Relaxed structures: P-1 In4Sn3O12(01-1) on Fm-3m ZrO2(111)

1 cell of In4Sn3O12(01-1) on 7 of ZrO2(111), with [100] along [1-21]; the film is strained by +0.7% and −0.6% in the plane and +0.0% along its normal. The learned potential PET-MAD placed the film on the substrate, for up to three pairs of terminations. DFT then relaxed up to 6 Å on each side of the interface, with the rest of the substrate held and the rest of the film rigid, and the same atoms of each slab alone.

The strained slab of P-1 In4Sn3O12(01-1) alone (32 In, 96 O and 24 Sn atoms), relaxed in r2SCAN+rVV10:
152
Lattice="0 6.2226 0 -12.5741 -3.1113 0 0 0 35.84" pbc="T T F"
O -3.633 0.16 6.563
O -12.491 3.031 6.819
O -1.962 3.251 6.76
O -5.166 3.134 7.019
O -10.822 0.058 7.069
O -9.527 2.926 7.072
In -1.823 1.109 7.354
O -7.168 1.66 7.435
Sn -11.033 -2.001 7.584
Sn -9.081 1.021 7.607
Sn -5.088 1.184 7.624
In -0.271 4.148 7.628
In -3.571 4.4 7.618
In -7.048 3.865 7.702
O -8.553 -0.918 8.053
O -5.59 -0.688 8.229
O -0.193 2.016 8.411
O -1.899 5.411 8.618
O -3.405 1.704 8.662
O -10.67 -2.218 9.556
O -9.113 1.314 9.605
O -12.353 1.213 9.791
O -7.101 3.813 9.854
O -3.936 4.084 9.937
O -5.605 1.418 10.068
In -8.965 -1.169 10.281
In -5.489 -0.811 10.381
In -12.387 -0.883 10.508
Sn -3.64 2.176 10.572
Sn -1.73 5.063 10.607
Sn -7.473 2.007 10.705
In -10.83 2.173 10.797
O -1.771 2.982 10.939
O -3.234 0.201 11.112
O -7.52 -0.019 11.321
O -0.248 0.298 11.277
O -10.534 -0.22 11.451
O -9.056 3.151 11.54
O -5.391 -1.046 12.488
O -3.9 2.347 12.579
O -6.903 2.136 12.698
O -1.662 4.963 12.758
O -11.272 1.95 12.942
O -0.095 2.299 13.153
In -3.645 -0.035 13.256
Sn -6.999 0.115 13.365
Sn -0.206 0.2 13.392
Sn -10.798 0.006 13.473
In -8.912 2.945 13.618
In -2.076 3.051 13.559
In -5.453 3.301 13.718
O -8.898 0.77 13.805
O -10.463 -1.915 14.076
O -7.379 -1.735 14.125
O -2.094 0.964 14.21
O -5.32 0.732 14.435
O -3.713 4.328 14.535
O -12.573 3.001 15.395
O -10.967 0.381 15.493
O -1.624 3.258 15.72
O -8.911 2.844 15.801
O -5.83 3.022 15.849
O -7.392 0.341 16.12
In -10.834 -2.192 16.21
In -7.377 4.387 16.309
In -1.638 1.17 16.371
Sn -5.492 1.105 16.456
Sn -3.508 4.022 16.541
Sn -9.29 0.995 16.565
In -0.07 4.254 16.674
O -3.619 1.924 16.774
O -5.018 -0.84 16.988
O -9.381 -1.028 17.229
O -2.054 5.484 17.174
O -12.386 -1.24 17.349
O -10.9 2.155 17.439
O -7.221 4.159 18.392
O -5.73 1.329 18.484
O -8.733 1.119 18.603
O -3.492 3.945 18.663
O -0.528 4.044 18.847
O -1.925 1.281 19.058
In -5.476 -1.053 19.161
Sn -8.829 -0.903 19.269
Sn -2.037 5.405 19.296
Sn -0.054 2.1 19.378
In -10.742 1.928 19.523
In -3.907 2.034 19.464
In -7.283 2.284 19.623
O -10.728 -0.248 19.71
O -12.293 -2.933 19.98
O -9.21 3.47 20.03
O -3.924 -0.054 20.115
O -7.151 -0.286 20.34
O -5.544 3.31 20.44
O -1.829 5.095 21.3
O -0.223 2.475 21.398
O -3.455 2.241 21.625
O -10.741 1.826 21.706
O -7.66 2.005 21.753
O -9.222 -0.677 22.025
In -0.091 6.124 22.114
In -9.208 3.369 22.214
In -3.469 0.152 22.275
Sn -7.322 0.088 22.361
Sn -5.338 3.005 22.445
Sn -11.12 -0.023 22.47
In -1.901 3.236 22.579
O -5.449 0.906 22.679
O -6.849 4.365 22.892
O -11.212 -2.045 23.134
O -3.884 4.466 23.078
O -1.642 0.854 23.253
O -0.156 4.249 23.344
O -9.058 3.165 24.292
O -7.577 0.311 24.388
O -10.602 0.112 24.516
O -5.304 2.909 24.558
O -2.304 3.007 24.721
O -3.774 0.233 24.893
In -7.284 4.142 25.04
Sn -10.646 -1.917 25.129
Sn -3.809 4.369 25.229
In -5.731 0.983 25.335
Sn -1.901 1.034 25.267
In -0.058 4.014 25.457
In -9.15 1.257 25.552
O -12.511 -1.317 25.756
O -1.618 5.34 25.902
O -5.759 -1.113 26.041
O -11.01 2.498 25.983
O -9.001 -1.227 26.226
O -7.449 2.308 26.279
O -2.133 1.499 27.184
O -3.645 4.023 27.224
O -5.367 1.183 27.439
O -12.524 0.787 27.615
O -9.543 1.011 27.777
In -11.043 2.463 28.142
Sn -9.035 -0.933 28.23
In -5.275 -0.945 28.215
Sn -0.458 2.029 28.239
In -1.968 5.034 28.223
Sn -7.115 2.083 28.262
O -10.955 -1.557 28.399
In -3.729 2.105 28.484
O -7.295 0.015 28.78
O -0.365 0.067 28.828
O -8.645 3.366 28.779
O -5.65 3.286 29.013
O -3.58 -0.041 29.075
O -1.921 3.061 29.279

The interface (32 In, 194 O, 24 Sn and 49 Zr atoms), relaxed in r2SCAN+rVV10:
299
Lattice="0 6.2226 0 -12.5741 -3.1113 0 0 0 56" pbc="T T F"
O -12.571 -1.037 6.52
O -8.979 -1.037 6.52
O -5.386 -1.037 6.52
O -10.775 2.074 6.52
O -7.182 2.074 6.52
O -3.59 2.074 6.52
O -1.793 5.186 6.52
Zr -10.78 -0.008 7.314
Zr -7.187 -0.008 7.314
Zr -3.594 -0.008 7.314
Zr -8.983 3.103 7.314
Zr -5.391 3.103 7.314
Zr -1.798 3.103 7.314
Zr -0.002 6.214 7.314
O -10.776 -2.076 8.054
O -12.572 1.035 8.054
O -8.979 1.035 8.054
O -5.387 1.035 8.054
O -1.794 1.035 8.054
O -7.183 4.146 8.054
O -3.591 4.146 8.054
O -10.777 -0.002 9.461
O -7.184 -0.002 9.461
O -3.592 -0.002 9.461
O -8.981 3.109 9.461
O -5.388 3.109 9.461
O -1.796 3.109 9.461
O 0.001 6.22 9.461
Zr -10.782 -2.076 10.207
Zr -8.986 1.035 10.207
Zr -5.393 1.035 10.207
Zr -1.801 1.035 10.207
Zr -7.19 4.146 10.207
Zr -3.597 4.146 10.207
Zr -0.004 4.146 10.207
O -8.981 -1.039 10.936
O -5.388 -1.039 10.936
O -10.777 2.072 10.936
O -7.184 2.072 10.936
O -3.592 2.072 10.936
O 0.001 2.073 10.936
O -1.796 5.184 10.936
O -10.778 -2.074 12.406
O -8.982 1.037 12.406
O -5.389 1.037 12.406
O -1.796 1.037 12.406
O -7.185 4.148 12.406
O -3.593 4.148 12.406
O 0 4.148 12.406
Zr -8.982 -1.037 13.139
Zr -5.389 -1.037 13.139
Zr -10.778 2.074 13.139
Zr -7.185 2.074 13.139
Zr -3.593 2.074 13.139
Zr 0 2.074 13.139
Zr -1.796 5.185 13.139
O -10.778 0 13.873
O -7.185 0 13.873
O -3.593 0 13.873
O 0 0 13.873
O -8.982 3.111 13.873
O -5.389 3.111 13.873
O -1.796 3.111 13.873
O -8.982 -1.037 15.339
O -5.389 -1.037 15.339
O -10.778 2.074 15.339
O -7.185 2.074 15.339
O -3.593 2.074 15.339
O 0 2.074 15.339
O -1.796 5.185 15.339
Zr -10.778 0 16.073
Zr -7.185 0 16.073
Zr -3.593 0 16.073
Zr 0 0 16.073
Zr -8.982 3.111 16.073
Zr -5.389 3.111 16.073
Zr -1.796 3.111 16.073
O -10.778 -2.074 16.806
O -8.982 1.037 16.806
O -5.389 1.037 16.806
O -1.796 1.037 16.806
O -7.185 4.148 16.806
O -3.593 4.148 16.806
O 0 4.148 16.806
O -10.778 0 18.273
O -7.185 0 18.273
O -3.593 0 18.273
O 0 0 18.273
O -8.982 3.111 18.273
O -5.389 3.111 18.273
O -1.796 3.111 18.273
Zr -10.778 -2.074 19.006
Zr -8.982 1.037 19.006
Zr -5.389 1.037 19.006
Zr -1.796 1.037 19.006
Zr -7.185 4.148 19.006
Zr -3.593 4.148 19.006
Zr 0 4.148 19.006
O -8.982 -1.037 19.739
O -5.389 -1.037 19.739
O -10.778 2.074 19.739
O -7.185 2.074 19.739
O -3.593 2.074 19.739
O 0 2.074 19.739
O -1.796 5.185 19.739
O -10.761 -2.114 21.151
O -5.416 0.983 21.182
O -1.805 0.964 21.183
O -8.967 1.094 21.226
O -7.191 4.154 21.202
O -0.029 4.247 21.235
O -3.559 4.182 21.271
Zr -12.538 -1.006 21.919
Zr -9.014 -0.986 21.929
Zr -10.777 2.079 21.917
Zr -7.136 2.063 21.924
Zr -1.821 5.207 21.931
Zr -5.424 -1.061 21.963
Zr -3.577 2.067 21.982
O -10.801 -0.022 22.529
O -5.396 3.029 22.591
O -7.189 -0.015 22.716
O -1.723 2.955 22.673
O -8.997 3.228 22.703
O -12.505 -2.965 22.764
O -3.658 0.074 22.755
O -1.747 5.083 23.998
O -10.707 1.969 24.083
O -7.266 2.087 24.149
O -5.487 -1.241 24.154
O -9.098 -0.874 24.219
O -3.584 2.288 24.187
O -12.405 -0.879 24.343
Zr -0.01 0.083 24.845
Zr -8.979 3.174 24.764
Zr -7.129 -0.039 24.92
Zr -3.559 0.003 24.908
Zr -5.423 3.019 24.91
Zr -1.77 3.133 24.895
Zr -10.773 0.129 25.04
O -5.386 0.936 25.251
O -1.763 0.98 25.334
O -7.403 4.157 25.738
O -3.426 4.297 25.708
O -0.035 4.44 25.704
O -10.647 -2.335 25.831
O -9.014 1.266 25.951
O -3.621 0.379 27.026
O -5.363 3 26.982
O -11.06 -0.1 27.183
O -6.998 0.141 27.188
O -1.643 2.889 27.178
O -0.139 0.374 27.448
In -3.574 4.043 27.79
In -0.078 4.362 27.795
Sn -10.812 -2.014 27.879
In -6.966 4.284 27.89
Sn -8.848 0.894 27.969
Sn -2 1.054 28.01
In -5.358 1.122 28.084
O -8.958 -1.2 28.277
O -10.394 2.242 28.389
O -7.479 2.382 28.629
O -2.057 5.202 28.704
O -5.14 -1.18 28.812
O -3.61 2.191 28.919
O -12.505 1.014 29.849
O -11.072 -1.789 29.903
O -1.447 1.124 30.039
O -8.841 0.828 30.105
O -5.861 0.959 30.27
O -7.236 4.391 30.489
In -10.789 2.048 30.6
Sn -7.375 2.289 30.724
Sn -1.565 5.327 30.715
Sn -5.373 -0.988 30.829
In -9.232 -1.086 30.884
In -3.486 1.941 30.975
O -3.465 -0.234 31.146
In -0.026 2.284 31.073
O -5.015 3.32 31.435
O -9.245 3.06 31.545
O -1.953 3.486 31.477
O -12.461 2.818 31.778
O -10.867 0.196 31.884
O -7.149 1.983 32.732
O -5.543 -0.637 32.831
O -8.775 -0.871 33.057
O -3.488 1.826 33.138
O -0.407 2.004 33.186
In -5.411 3.012 33.547
O -1.968 5.546 33.457
In -1.954 3.369 33.646
In -8.789 3.263 33.708
Sn -0.069 0.087 33.793
Sn -10.659 -0.107 33.878
Sn -3.867 -0.023 33.902
In -7.221 0.125 34.011
O -10.77 -2.205 34.112
O -12.169 1.254 34.325
O -9.205 1.354 34.511
O -3.958 4.177 34.566
O -6.963 3.965 34.686
O -5.477 1.138 34.776
O -1.798 3.141 35.73
O -0.307 0.312 35.821
O -3.31 0.101 35.94
O -10.643 -0.184 36
O -7.679 -0.085 36.184
O -9.076 3.374 36.395
In -0.053 4.152 36.498
Sn -9.188 1.276 36.634
Sn -3.406 4.302 36.607
Sn -7.205 4.194 36.715
In -11.058 -2.095 36.801
In -5.319 0.91 36.86
O -5.305 -1.266 37.047
In -1.86 1.266 36.96
O -6.87 2.272 37.318
O -3.786 2.452 37.367
O -11.075 2.04 37.452
O -1.727 4.919 37.677
O -0.121 2.292 37.777
O -8.98 0.966 38.637
O -7.374 -1.654 38.735
O -10.606 -1.889 38.962
O -5.318 0.808 39.043
O -2.237 0.987 39.091
O -3.799 4.528 39.362
In -7.242 1.995 39.452
In -10.62 2.246 39.612
In -3.784 2.351 39.551
Sn -1.899 5.292 39.698
Sn -12.489 -1.124 39.782
Sn -5.697 -1.04 39.807
In -9.052 -0.893 39.916
O -0.026 6.111 40.016
O -1.425 3.347 40.23
O -11.035 0.337 40.415
O -5.789 3.159 40.471
O -8.793 2.947 40.591
O -7.307 0.12 40.681
O -3.629 2.123 41.634
O -2.138 5.516 41.726
O -5.141 -0.917 41.845
O -12.473 -1.202 41.905
O -9.509 -1.103 42.089
O -10.907 2.357 42.3
In -1.883 3.134 42.403
Sn -11.018 0.259 42.538
Sn -5.236 3.284 42.511
Sn -9.036 3.176 42.619
In -0.314 -0.002 42.706
In -7.15 -0.108 42.765
In -3.691 0.248 42.865
O -7.136 3.939 42.952
O -8.7 1.255 43.222
O -5.617 1.435 43.272
O -0.331 4.133 43.357
O -3.558 3.901 43.581
O -1.951 1.275 43.682
O -10.803 -0.016 44.532
O -9.206 3.567 44.631
O -12.46 -2.882 44.872
O -7.15 -0.223 44.958
O -4.064 -0.075 44.99
In -9.043 0.973 45.343
O -5.658 3.473 45.252
In -12.45 1.263 45.486
In -5.575 1.312 45.503
Sn -3.745 4.21 45.591
Sn -1.784 0.953 45.7
Sn -7.537 4.15 45.731
In -10.89 -1.886 45.788
O -1.869 5.065 45.947
O -3.277 2.27 46.137
O -0.205 2.463 46.297
O -10.611 2.019 46.437
O -7.665 2.134 46.431
O -9.22 -0.875 46.581
O -5.467 1.102 47.584
O -3.994 4.373 47.585
O -7.081 4.3 47.733
O -1.617 0.887 47.784
O -11.348 -2.106 48.192
O -0.147 4.597 48.179
Sn -10.794 2.145 48.437
Sn -0.233 2.48 48.357
In -3.757 2.093 48.539
Sn -7.055 2.223 48.486
In -2.226 5.186 48.491
In -8.998 -1.029 48.666
In -5.512 -0.87 48.782
O -9.009 2.99 49.035
O -10.679 0.237 49.108
O -7.44 0.329 49.242
O -1.986 3.117 49.215
O -3.735 0.106 49.486
O -5.521 3.104 49.487

The strained slab of P-1 In4Sn3O12(01-1) alone (32 In, 96 O and 24 Sn atoms), relaxed in r2SCAN+rVV10:
152
Lattice="0 6.2226 0 -12.5741 -3.1113 0 0 0 35.84" pbc="T T F"
O -3.564 0.153 6.639
O -5.364 3.153 6.653
O -7.102 0.154 6.921
O -1.678 2.92 6.886
O -11.04 -0.111 7.028
O -0.099 0.258 7.112
In -3.59 4.122 7.357
In -0.119 4.276 7.458
In -5.33 1.168 7.595
In -6.874 4.303 7.644
Sn -10.877 -2.002 7.683
Sn -2.042 1.03 7.652
Sn -8.843 0.795 7.785
O -8.955 -1.322 7.935
O -10.302 2.254 7.867
O -7.487 2.386 8.359
O -2.031 5.164 8.411
O -5.1 -1.115 8.545
O -3.632 2.148 8.552
O -12.445 1.019 9.54
O -11.06 -1.89 9.682
O -1.426 1.119 9.693
O -8.9 0.798 9.83
O -5.838 0.983 9.995
O -7.231 4.424 10.188
In -10.786 2.031 10.352
Sn -7.31 2.317 10.433
Sn -1.56 5.328 10.398
Sn -5.355 -0.948 10.536
In -9.227 -1.115 10.646
In -3.522 1.944 10.63
In -0.055 2.285 10.781
O -3.441 -0.22 10.874
O -5.039 3.333 11.131
O -1.953 3.479 11.165
O -9.213 3.031 11.257
O -12.472 2.795 11.499
O -10.874 0.164 11.599
O -7.147 1.978 12.446
O -5.541 -0.642 12.544
O -8.773 -0.876 12.771
O -3.486 1.821 12.851
O -0.405 2 12.899
O -1.966 5.541 13.171
In -5.409 3.008 13.26
In -8.787 3.259 13.421
In -1.952 3.364 13.36
Sn -0.067 0.083 13.507
Sn -10.657 -0.111 13.591
Sn -3.865 -0.028 13.616
In -7.219 0.12 13.725
O -10.768 -2.21 13.825
O -12.167 1.249 14.038
O -9.203 1.35 14.224
O -3.956 4.172 14.28
O -6.961 3.96 14.399
O -5.475 1.133 14.49
O -1.796 3.136 15.443
O -0.305 0.307 15.535
O -10.641 -0.189 15.714
O -3.308 0.096 15.653
O -7.677 -0.09 15.898
O -9.074 3.37 16.108
In -0.05 4.147 16.211
Sn -9.185 1.271 16.347
Sn -3.404 4.297 16.32
Sn -7.203 4.189 16.428
In -11.056 -2.1 16.515
In -5.317 0.905 16.574
In -1.858 1.261 16.674
O -5.303 -1.271 16.761
O -6.868 2.268 17.031
O -3.784 2.448 17.08
O -11.073 2.035 17.165
O -1.725 4.914 17.39
O -0.119 2.287 17.49
O -7.372 -1.659 18.449
O -8.978 0.961 18.351
O -10.604 -1.893 18.676
O -5.316 0.804 18.756
O -2.235 0.982 18.804
O -3.797 4.523 19.076
In -7.239 1.99 19.165
In -10.617 2.241 19.326
In -3.782 2.347 19.264
Sn -1.897 5.287 19.411
Sn -12.487 -1.129 19.496
Sn -5.695 -1.045 19.52
In -9.05 -0.898 19.63
O -0.024 6.106 19.73
O -1.423 3.343 19.943
O -11.033 0.332 20.129
O -5.787 3.155 20.185
O -8.791 2.943 20.304
O -7.305 0.115 20.395
O -3.627 2.119 21.348
O -2.135 5.512 21.44
O -12.471 -1.206 21.618
O -5.138 -0.922 21.558
O -9.507 -1.108 21.802
O -10.905 2.352 22.013
In -1.881 3.13 22.116
Sn -5.234 3.28 22.225
Sn -11.016 0.254 22.252
Sn -9.034 3.171 22.333
In -0.312 -0.006 22.419
In -7.148 -0.113 22.479
In -3.688 0.243 22.578
O -7.133 3.934 22.665
O -8.698 1.25 22.936
O -5.615 1.43 22.985
O -0.329 4.129 23.07
O -3.556 3.897 23.295
O -1.949 1.27 23.395
O -10.801 -0.021 24.245
O -9.204 3.563 24.345
O -12.458 -2.887 24.585
O -7.148 -0.227 24.672
O -4.062 -0.079 24.703
O -5.656 3.469 24.966
In -9.041 0.969 25.056
In -12.447 1.259 25.2
In -5.573 1.308 25.216
Sn -3.743 4.205 25.305
Sn -1.782 0.948 25.414
Sn -7.535 4.145 25.445
In -10.888 -1.89 25.502
O -1.867 5.06 25.66
O -3.275 2.265 25.851
O -0.203 2.458 26.011
O -7.663 2.129 26.144
O -10.609 2.014 26.15
O -9.218 -0.88 26.295
O -5.465 1.097 27.298
O -3.992 4.369 27.298
O -7.079 4.295 27.447
O -1.615 0.882 27.497
O -11.346 -2.11 27.906
O -0.144 4.593 27.893
Sn -0.231 2.475 28.07
Sn -10.792 2.141 28.15
Sn -7.053 2.218 28.199
In -2.224 5.181 28.204
In -3.755 2.089 28.253
In -8.996 -1.034 28.379
In -5.51 -0.875 28.495
O -9.007 2.985 28.748
O -10.677 0.232 28.822
O -1.983 3.112 28.928
O -7.438 0.324 28.955
O -3.733 0.101 29.199
O -5.519 3.099 29.201
